Relaxed structures: P63/mcm Y5Si3(10-10) on Fm-3m TiN(100)

2 cells of Y5Si3(10-10) on 12 of TiN(100), with [1-210] along [010]; the film is strained by +0.3% and −0.4% in the plane and +0.1% along its normal. The learned potential PET-MAD placed the film on the substrate, for up to three pairs of terminations. DFT then relaxed up to 6 Å on each side of the interface, with the rest of the substrate held and the rest of the film rigid, and the same atoms of each slab alone.

The strained slab of P63/mcm Y5Si3(10-10) alone (24 Si and 40 Y atoms), relaxed in r2SCAN+rVV10:
64
Lattice="-5.9858 5.9858 0 -8.9787 -8.9787 0 0 0 25.92" pbc="T T F"
Y -8.643 -5.473 6.58
Y -4.154 -0.983 6.58
Y -10.793 1.171 6.581
Y -6.303 5.661 6.581
Y -11.972 -4.452 7.131
Y -9.774 -2.161 7.121
Y -7.483 0.037 7.133
Y -5.287 2.33 7.121
Si -6.782 -2.934 7.373
Si -12.747 -1.461 7.373
Si -2.293 1.555 7.373
Si -8.258 3.029 7.373
Si -9.691 -4.454 9.127
Si -5.201 0.035 9.127
Si -9.78 0.118 9.127
Si -5.29 4.608 9.127
Y -9.012 -7.403 9.514
Y -6.74 -5.185 9.511
Y -4.523 -2.914 9.514
Y -2.25 -0.697 9.51
Y -11.622 -2.569 10.157
Y -7.895 -1.813 10.157
Y -7.133 1.92 10.157
Y -3.406 2.676 10.156
Si -7.235 -6.933 11.969
Y -9.414 -4.764 11.969
Si -6.279 -3.416 11.969
Si -2.746 -2.444 11.969
Y -4.925 -0.275 11.969
Y -10.087 0.397 11.969
Si -1.79 1.073 11.969
Y -5.598 4.886 11.969
Y -11.604 -2.579 13.751
Y -7.899 -1.789 13.751
Y -7.115 1.911 13.751
Y -3.41 2.7 13.751
Y -9.003 -7.422 14.406
Y -6.757 -5.177 14.408
Y -4.513 -2.933 14.406
Y -2.268 -0.688 14.408
Si -9.687 -4.493 14.82
Si -5.198 -0.004 14.82
Si -9.813 0.124 14.82
Si -5.324 4.614 14.82
Si -6.796 -2.89 16.506
Si -12.697 -1.478 16.504
Si -2.306 1.6 16.506
Si -8.207 3.012 16.504
Y -11.996 -4.429 16.784
Y -9.746 -2.19 16.79
Y -7.507 0.061 16.784
Y -5.256 2.3 16.79
Y -8.616 -5.562 17.478
Y -4.897 -4.795 17.477
Y -4.126 -1.073 17.478
Y -0.408 -0.305 17.477
Si -10.168 -4.026 19.125
Si -9.338 -0.355 19.122
Si -5.678 0.464 19.125
Si -4.849 4.134 19.122
Y -7.337 -2.34 19.32
Y -12.158 -2.025 19.319
Y -2.848 2.15 19.32
Y -7.668 2.464 19.319

The interface (72 N, 24 Si, 72 Ti and 40 Y atoms), relaxed in r2SCAN+rVV10:
208
Lattice="-5.9858 5.9858 0 -8.9787 -8.9787 0 0 0 40.32" pbc="T T F"
N -8.977 -5.986 7.309
N -11.97 -2.993 7.309
N -8.977 -2.993 7.309
N -5.984 -2.993 7.309
N -11.97 0 7.309
N -8.977 0 7.309
N -5.984 0 7.309
N -2.992 0 7.309
N -8.977 2.992 7.309
N -5.984 2.992 7.309
N -2.991 2.993 7.309
N -5.984 5.985 7.309
Ti -10.475 -4.492 7.491
Ti -7.482 -4.492 7.491
Ti -13.468 -1.499 7.491
Ti -10.475 -1.499 7.491
Ti -7.482 -1.499 7.491
Ti -4.489 -1.499 7.491
Ti -10.475 1.494 7.491
Ti -7.482 1.494 7.491
Ti -4.489 1.494 7.491
Ti -1.496 1.494 7.491
Ti -7.482 4.487 7.491
Ti -4.489 4.487 7.491
Ti -8.981 -5.988 9.492
Ti -5.988 -5.988 9.492
N -10.475 -4.491 9.472
N -7.482 -4.491 9.472
Ti -11.974 -2.995 9.492
Ti -8.981 -2.995 9.492
Ti -5.988 -2.995 9.492
Ti -2.995 -2.995 9.492
N -13.468 -1.498 9.472
N -10.475 -1.498 9.472
N -7.482 -1.498 9.472
N -4.49 -1.498 9.472
Ti -8.981 -0.002 9.492
Ti -5.988 -0.002 9.492
Ti -2.995 -0.002 9.492
Ti -0.002 -0.002 9.492
N -10.475 1.495 9.472
N -7.482 1.495 9.472
N -4.49 1.495 9.472
N -1.497 1.495 9.472
Ti -5.988 2.991 9.492
Ti -2.995 2.991 9.492
N -7.483 4.488 9.472
N -4.49 4.488 9.472
Ti -7.485 -7.482 11.572
N -8.979 -5.987 11.602
N -5.986 -5.987 11.602
Ti -10.478 -4.49 11.572
Ti -7.485 -4.49 11.572
Ti -4.492 -4.49 11.572
N -11.972 -2.994 11.602
N -8.979 -2.994 11.602
N -5.986 -2.994 11.602
N -2.993 -2.994 11.602
Ti -10.478 -1.497 11.572
Ti -7.485 -1.497 11.572
Ti -4.492 -1.497 11.572
Ti -1.499 -1.497 11.572
N -8.979 -0.001 11.602
N -5.986 -0.001 11.602
N -2.993 -0.001 11.602
N 0 -0.001 11.602
Ti -7.485 1.496 11.572
Ti -4.492 1.496 11.572
Ti -1.499 1.496 11.572
N -5.986 2.992 11.602
N -2.993 2.992 11.602
Ti -4.492 4.489 11.572
N -7.482 -7.481 13.686
Ti -8.984 -5.983 13.719
Ti -5.998 -5.968 13.732
N -10.475 -4.488 13.668
N -7.485 -4.481 13.692
N -4.497 -4.483 13.695
Ti -11.961 -2.995 13.72
Ti -8.973 -2.991 13.725
Ti -5.984 -2.999 13.733
Ti -3.011 -2.984 13.733
N -10.478 -1.493 13.69
N -7.489 -1.493 13.71
N -4.5 -1.496 13.694
N -1.499 -1.499 13.686
Ti -8.988 0.006 13.733
Ti -5.992 -0.009 13.725
Ti -2.999 0.002 13.722
Ti -0.005 0.001 13.717
N -7.488 1.496 13.69
N -4.493 1.492 13.669
N -1.494 1.492 13.673
Ti -5.986 2.98 13.721
Ti -2.992 2.992 13.707
N -4.491 4.489 13.677
N -8.977 -5.989 15.815
N -6.001 -5.974 15.833
Ti -10.468 -4.461 15.775
Ti -7.51 -4.466 15.822
Ti -4.507 -4.471 15.835
N -11.971 -2.992 15.808
N -3.007 -2.98 15.835
Ti -13.451 -1.521 15.823
Ti -10.483 -1.473 15.835
Ti -4.516 -1.472 15.825
N -8.99 0.007 15.841
N -2.993 -0.005 15.816
Ti -7.508 1.498 15.832
Ti -4.52 1.487 15.778
Ti -1.49 1.488 15.761
N -5.989 2.989 15.81
N -2.996 2.993 15.806
Ti -7.462 4.468 15.824
Ti -4.495 4.492 15.792
N -5.977 5.973 15.787
N -8.982 -2.977 15.854
N -6.002 -2.979 15.863
Ti -7.482 -1.501 15.866
N -6.005 -0.001 15.853
Ti -11.972 -5.981 17.785
Ti -9.019 -5.992 17.835
Ti -6.102 -5.959 17.846
N -10.486 -4.544 17.83
Ti -2.994 0.043 17.835
N -4.435 1.507 17.833
Ti -5.974 5.97 17.805
Ti -11.884 -3.024 17.864
Ti -9.031 -3.008 17.949
Ti -3.013 -2.88 17.851
Ti -8.999 0.017 17.878
Ti -5.979 0.044 17.95
N -7.571 1.53 17.944
N -1.488 1.484 17.914
Ti -5.956 2.892 17.866
N -7.553 -4.505 18.003
Ti -6.014 -2.96 18.006
N -13.47 -1.558 17.969
N -10.517 -1.413 17.953
N -4.479 -1.431 18.028
N -10.461 1.488 17.983
N -7.425 4.486 17.972
N -7.509 -1.477 18.104
N -4.484 4.482 18.059
Si -1.279 1.277 19.875
Si -10.553 -3.339 20.303
Si -5.744 1.496 20.308
Y -13.392 -2.304 20.438
Y -6.756 4.375 20.428
Si -5.642 -3.445 20.455
Y -10.819 -0.495 20.518
Y -8.62 1.801 20.543
Y -7.609 -1.41 20.709
Y -4.137 -0.902 20.811
Y -8.164 -4.92 20.863
Y -3.221 3.092 21.223
Si -6.839 -6.697 22.935
Si -2.365 -2.211 22.926
Y -0.996 0.922 22.942
Si -4.825 4.748 22.931
Y -10.671 -2.943 23.009
Si -9.211 0.15 22.956
Y -6.128 1.607 23.006
Y -5.398 -3.663 23.057
Y -8.453 -5.135 24.718
Y -7.652 -1.415 24.715
Y -3.924 -0.597 24.703
Y -3.186 3.102 24.76
Y -13.285 -2.508 25.39
Y -11.041 -0.264 25.389
Y -8.796 1.981 25.39
Y -6.552 4.226 25.389
Si -5.75 -3.313 25.829
Si -10.345 -3.2 25.831
Si -1.261 1.176 25.829
Si -5.855 1.29 25.831
Si -7.355 -6.195 27.389
Si -2.866 -1.706 27.389
Si -8.741 -0.318 27.39
Si -4.251 4.172 27.39
Y -10.294 -5.502 27.827
Y -8.049 -3.257 27.83
Y -5.805 -1.012 27.827
Y -3.559 1.232 27.83
Y -4.661 -4.404 28.478
Y -11.44 -2.112 28.478
Y -0.171 0.085 28.478
Y -6.951 2.378 28.478
Y -7.635 -5.922 30.236
Y -3.145 -1.432 30.236
Y -8.466 -0.597 30.236
Y -3.977 3.893 30.236
Si -9.854 -3.695 30.269
Si -6.243 -2.817 30.27
Si -5.365 0.794 30.269
Si -1.753 1.672 30.27
Y -4.636 -4.441 32.206
Y -11.475 -2.091 32.215
Y -0.147 0.048 32.206
Y -6.985 2.399 32.215
Y -10.292 -5.499 32.618
Y -8.048 -3.256 32.625
Y -5.802 -1.01 32.618
Y -3.559 1.234 32.625
Si -7.456 -6.084 33.032
Si -2.967 -1.595 33.032
Si -8.631 -0.425 33.037
Si -4.141 4.065 33.037

The strained slab of P63/mcm Y5Si3(10-10) alone (24 Si and 40 Y atoms), relaxed in r2SCAN+rVV10:
64
Lattice="-5.9858 5.9858 0 -8.9787 -8.9787 0 0 0 25.92" pbc="T T F"
Si -5.789 -3.47 6.522
Si -10.632 -3.113 6.522
Si -1.3 1.019 6.521
Si -6.144 1.376 6.521
Y -13.412 -2.398 6.981
Y -11.059 -0.262 6.991
Y -8.923 2.092 6.982
Y -6.569 4.227 6.991
Y -12.074 -5.76 7.358
Y -8.435 -4.91 7.357
Y -7.586 -1.272 7.358
Y -3.946 -0.418 7.357
Si -6.89 -6.624 9.32
Y -5.543 -3.499 9.315
Y -10.666 -2.871 9.316
Si -2.401 -2.134 9.32
Si -9.297 0.278 9.32
Y -1.054 0.99 9.315
Y -6.177 1.619 9.316
Si -4.807 4.768 9.32
Y -8.499 -5.048 11.075
Y -7.725 -1.336 11.075
Y -4.01 -0.558 11.075
Y -3.236 3.154 11.075
Y -13.343 -2.437 11.742
Y -11.099 -0.192 11.741
Y -8.853 2.052 11.742
Y -6.61 4.297 11.741
Si -5.808 -3.242 12.181
Si -10.402 -3.128 12.182
Si -1.319 1.248 12.181
Si -5.913 1.361 12.182
Si -7.413 -6.124 13.741
Si -2.924 -1.635 13.741
Si -8.798 -0.246 13.742
Si -4.309 4.243 13.742
Y -10.352 -5.43 14.179
Y -8.106 -3.186 14.182
Y -5.862 -0.941 14.179
Y -3.617 1.304 14.182
Y -4.718 -4.333 14.829
Y -11.498 -2.04 14.829
Y -0.229 0.157 14.829
Y -7.008 2.449 14.829
Y -7.692 -5.85 16.588
Si -9.911 -3.624 16.621
Si -6.3 -2.746 16.622
Y -3.203 -1.361 16.588
Y -8.524 -0.526 16.588
Si -5.422 0.866 16.621
Si -1.811 1.743 16.622
Y -4.034 3.964 16.588
Y -4.694 -4.37 18.558
Y -11.532 -2.019 18.567
Y -0.205 0.119 18.558
Y -7.043 2.47 18.567
Y -10.349 -5.428 18.97
Y -8.106 -3.184 18.977
Y -5.86 -0.939 18.97
Y -3.616 1.305 18.977
Si -7.514 -6.013 19.384
Si -3.024 -1.523 19.384
Si -8.689 -0.353 19.388
Si -4.199 4.136 19.388

The interface (72 N, 24 Si, 72 Ti and 40 Y atoms), relaxed in r2SCAN+rVV10:
208
Lattice="-5.9858 5.9858 0 -8.9787 -8.9787 0 0 0 40.32" pbc="T T F"
N -8.977 -5.986 7.263
N -11.97 -2.993 7.263
N -8.977 -2.993 7.263
N -5.984 -2.993 7.263
N -11.97 0 7.263
N -8.977 0 7.263
N -5.984 0 7.263
N -2.992 0 7.263
N -8.977 2.992 7.263
N -5.984 2.992 7.263
N -2.991 2.993 7.263
N -5.984 5.985 7.263
Ti -10.475 -4.492 7.446
Ti -7.482 -4.492 7.446
Ti -13.468 -1.499 7.446
Ti -10.475 -1.499 7.446
Ti -7.482 -1.499 7.446
Ti -4.489 -1.499 7.446
Ti -10.475 1.494 7.446
Ti -7.482 1.494 7.446
Ti -4.489 1.494 7.446
Ti -1.496 1.494 7.446
Ti -7.482 4.487 7.446
Ti -4.489 4.487 7.446
Ti -8.981 -5.988 9.447
Ti -5.988 -5.988 9.447
N -10.475 -4.491 9.427
N -7.482 -4.491 9.427
Ti -11.974 -2.995 9.447
Ti -8.981 -2.995 9.447
Ti -5.988 -2.995 9.447
Ti -2.995 -2.995 9.447
N -13.468 -1.498 9.427
N -10.475 -1.498 9.427
N -7.482 -1.498 9.427
N -4.49 -1.498 9.427
Ti -8.981 -0.002 9.447
Ti -5.988 -0.002 9.447
Ti -2.995 -0.002 9.447
Ti -0.002 -0.002 9.447
N -10.475 1.495 9.427
N -7.482 1.495 9.427
N -4.49 1.495 9.427
N -1.497 1.495 9.427
Ti -5.988 2.991 9.447
Ti -2.995 2.991 9.447
N -7.483 4.488 9.427
N -4.49 4.488 9.427
Ti -7.485 -7.482 11.527
Ti -10.478 -4.49 11.527
Ti -7.485 -4.49 11.527
Ti -4.492 -4.49 11.527
Ti -10.478 -1.497 11.527
Ti -7.485 -1.497 11.527
Ti -4.492 -1.497 11.527
Ti -1.499 -1.497 11.527
Ti -7.485 1.496 11.527
Ti -4.492 1.496 11.527
Ti -1.499 1.496 11.527
Ti -4.492 4.489 11.527
N -8.979 -5.987 11.556
N -5.986 -5.987 11.556
N -11.972 -2.994 11.556
N -8.979 -2.994 11.556
N -5.986 -2.994 11.556
N -2.993 -2.994 11.556
N -8.979 -0.001 11.556
N -5.986 -0.001 11.556
N -2.993 -0.001 11.556
N 0 -0.001 11.556
N -5.986 2.992 11.556
N -2.993 2.992 11.556
N -7.485 -7.483 13.635
N -10.483 -4.485 13.638
N -7.483 -4.488 13.645
N -4.49 -4.49 13.635
N -10.478 -1.499 13.646
N -7.478 -1.503 13.638
N -1.498 -1.497 13.622
N -7.481 1.494 13.62
N -4.491 1.496 13.636
N -1.501 1.497 13.62
Ti -8.985 -5.983 13.67
Ti -5.987 -5.987 13.684
N -13.47 -4.484 13.653
Ti -11.974 -2.99 13.689
Ti -8.98 -2.994 13.692
Ti -5.987 -2.998 13.689
N -4.491 -1.504 13.653
Ti -8.976 -0.005 13.67
Ti -5.984 0.001 13.685
Ti -3.006 0.011 13.681
Ti -0.007 0.005 13.666
Ti -8.975 2.986 13.666
Ti -5.976 2.981 13.681
Ti -2.998 2.99 13.685
N -8.994 -5.981 15.73
Ti -4.502 -4.47 15.744
Ti -13.458 -1.518 15.744
Ti -1.498 -1.497 15.744
N -8.967 -0.006 15.731
Ti -7.459 1.508 15.717
Ti -1.524 1.483 15.717
N -5.987 -5.987 15.799
Ti -7.483 -4.483 15.792
Ti -10.51 -4.448 15.757
N -11.985 -2.986 15.826
N -8.981 -2.994 15.807
N -5.977 -3.002 15.826
Ti -10.479 -1.504 15.793
Ti -7.452 -1.539 15.757
Ti -4.481 -1.508 15.829
N -5.975 -0.014 15.812
N -3.003 -0.005 15.782
N -0.007 0.002 15.78
Ti -4.491 1.496 15.761
N -8.976 2.989 15.78
N -5.979 2.997 15.781
N -3.007 3.005 15.812
Ti -4.501 4.5 15.83
Ti -9.051 -6.031 17.671
N -1.498 -1.497 17.723
Ti -8.909 0.043 17.672
N -7.54 -7.459 17.834
N -10.491 -7.445 17.836
Ti -11.958 -5.983 17.843
Ti -5.986 -5.985 17.81
Ti -8.982 -2.995 17.839
Ti -6.002 -0.004 17.843
Ti -2.932 0.051 17.825
N -10.421 1.472 17.833
N -7.47 1.457 17.835
Ti -6.052 2.94 17.824
N -10.482 -4.483 17.891
Ti -5.99 -3.057 17.936
Ti -11.974 -2.93 17.939
N -7.478 -1.505 17.89
Ti -0.064 0.025 17.853
N -4.491 1.496 17.92
Ti -8.919 2.966 17.852
N -7.534 -4.534 17.973
N -10.428 -1.454 17.974
N -4.467 -1.506 18.015
N -4.516 4.498 18.015
Y -8.014 -5.195 20.294
Y -9.95 -0.802 20.296
Y -4.192 -1.404 20.362
Si -1.375 -0.269 20.425
Si -7.611 3.254 20.423
Y -4.794 4.387 20.361
Si -5.418 -4.152 20.645
Si -12.546 -1.847 20.647
Y -6.351 1.18 22.11
Y -2.638 1.802 22.11
Y -10.871 -3.482 22.175
Y -7.095 -2.519 22.176
Y -8.319 -8.18 22.849
Y -9.649 2.182 22.85
Y -11.976 -0.007 22.964
Y -1.502 -1.502 23.059
Si -8.923 -5.283 23.206
Si -4.502 -0.766 23.21
Si -9.043 -0.715 23.206
Si -4.488 3.747 23.21
Si -6.021 -3.651 24.846
Si -11.948 -2.348 24.847
Si -1.56 0.837 24.843
Si -7.43 2.143 24.843
Y -11.229 -5.244 25.271
Y -8.985 -2.999 25.268
Y -6.739 -0.755 25.271
Y -4.495 1.49 25.268
Y -7.844 -6.386 25.925
Y -3.354 -1.896 25.925
Y -10.124 0.388 25.925
Y -5.635 4.878 25.925
Si -9.461 -4.755 27.708
Y -6.327 -3.411 27.708
Y -11.64 -2.585 27.707
Si -8.505 -1.238 27.708
Si -4.972 -0.265 27.708
Y -1.838 1.079 27.708
Y -7.151 1.904 27.707
Si -4.015 3.252 27.708
Y -7.852 -6.378 29.481
Y -3.363 -1.889 29.481
Y -10.118 0.381 29.481
Y -5.628 4.87 29.481
Y -11.227 -5.241 30.134
Y -8.978 -2.998 30.138
Y -6.738 -0.752 30.134
Y -4.489 1.492 30.138
Si -6.033 -3.696 30.573
Si -11.927 -2.295 30.575
Si -1.544 0.793 30.573
Si -7.438 2.195 30.575
Si -8.952 -5.278 32.238
Si -4.463 -0.789 32.238
Si -9.016 -0.726 32.242
Si -4.526 3.764 32.242
Y -5.994 -5.986 32.51
Y -14.216 -2.253 32.508
Y -1.505 -1.496 32.51
Y -9.727 2.236 32.508
Y -10.868 -3.341 33.074
Y -7.077 -2.639 33.076
Y -6.379 1.148 33.074
Y -2.588 1.85 33.076

The strained slab of P63/mcm Y5Si3(10-10) alone (24 Si and 40 Y atoms), relaxed in r2SCAN+rVV10:
64
Lattice="-5.9858 5.9858 0 -8.9787 -8.9787 0 0 0 25.92" pbc="T T F"
Y -8.161 -5.507 6.535
Y -9.895 -0.518 6.534
Y -4.141 -1.325 6.59
Y -4.936 4.283 6.591
Si -5.556 -4.196 6.82
Si -12.499 -1.827 6.821
Si -1.386 -0.286 6.833
Si -7.691 3.244 6.831
Y -10.917 -3.453 8.428
Y -7.139 -2.571 8.428
Y -6.377 1.208 8.371
Y -2.7 1.748 8.373
Y -8.324 -8.246 9.047
Y -9.733 2.225 9.046
Y -6.035 -6.005 9.218
Si -8.967 -5.326 9.393
Y -1.544 -1.516 9.415
Si -4.55 -0.791 9.419
Si -9.088 -0.696 9.392
Si -4.526 3.748 9.419
Si -6.064 -3.666 11.088
Si -11.993 -2.357 11.088
Si -1.575 0.855 11.095
Si -7.504 2.1 11.095
Y -11.272 -5.256 11.512
Y -9.029 -3.011 11.509
Y -6.783 -0.766 11.512
Y -4.539 1.478 11.509
Y -7.887 -6.397 12.166
Y -3.398 -1.908 12.166
Y -10.168 0.377 12.166
Y -5.679 4.866 12.166
Si -9.505 -4.767 13.949
Y -6.371 -3.422 13.949
Y -11.684 -2.597 13.948
Si -8.548 -1.249 13.949
Si -5.016 -0.277 13.949
Y -1.882 1.067 13.949
Y -7.194 1.892 13.948
Si -4.059 3.24 13.949
Y -7.896 -6.39 15.722
Y -3.407 -1.901 15.722
Y -10.162 0.369 15.722
Y -5.672 4.858 15.722
Y -11.271 -5.253 16.375
Y -9.022 -3.009 16.379
Y -6.782 -0.764 16.375
Y -4.532 1.48 16.379
Si -6.077 -3.708 16.814
Si -11.971 -2.307 16.816
Si -1.587 0.781 16.814
Si -7.482 2.183 16.816
Si -8.996 -5.29 18.479
Si -4.506 -0.801 18.479
Si -9.059 -0.737 18.483
Si -4.57 3.752 18.483
Y -8.274 -8.251 18.749
Y -3.785 -3.762 18.749
Y -6.038 -5.998 18.751
Y -1.548 -1.508 18.751
Y -10.912 -3.353 19.315
Y -7.121 -2.651 19.317
Y -6.423 1.137 19.315
Y -2.632 1.838 19.317
